Relaxed point defects in BeGeP2 (I-42d)

Each is one defect in a periodic cell, named by the atoms that it adds and removes. Nearby atoms may have rearranged, and its site needn't be the most stable one. Unless it was free, the lattice is the bulk crystal's, which may come from another functional.

One interstitial H atom (Be4Ge4HP8), relaxed in r2SCAN with the lattice free:
17
Lattice="-5.2397 -0.0382 0 -0.0382 -5.2251 -0.0002 -0.0001 0.0004 10.3429" pbc="T T T"
Be -5.271 -5.259 0.017
Ge -2.632 -2.627 0.098
P -4.116 -3.957 1.392
P -1.148 -1.297 1.392
H -5.272 -5.257 1.614
Ge -2.651 -5.239 2.687
Be -5.251 -2.646 2.695
P -1.341 -3.781 3.964
P -3.922 -1.474 3.964
Ge -5.27 -5.259 5.255
Be -2.631 -2.627 5.269
P -3.824 -3.942 6.544
P -1.439 -1.311 6.544
Be -2.651 -5.239 7.834
Ge -5.252 -2.646 7.847
P -1.338 -4.051 9.117
P -3.926 -1.203 9.118
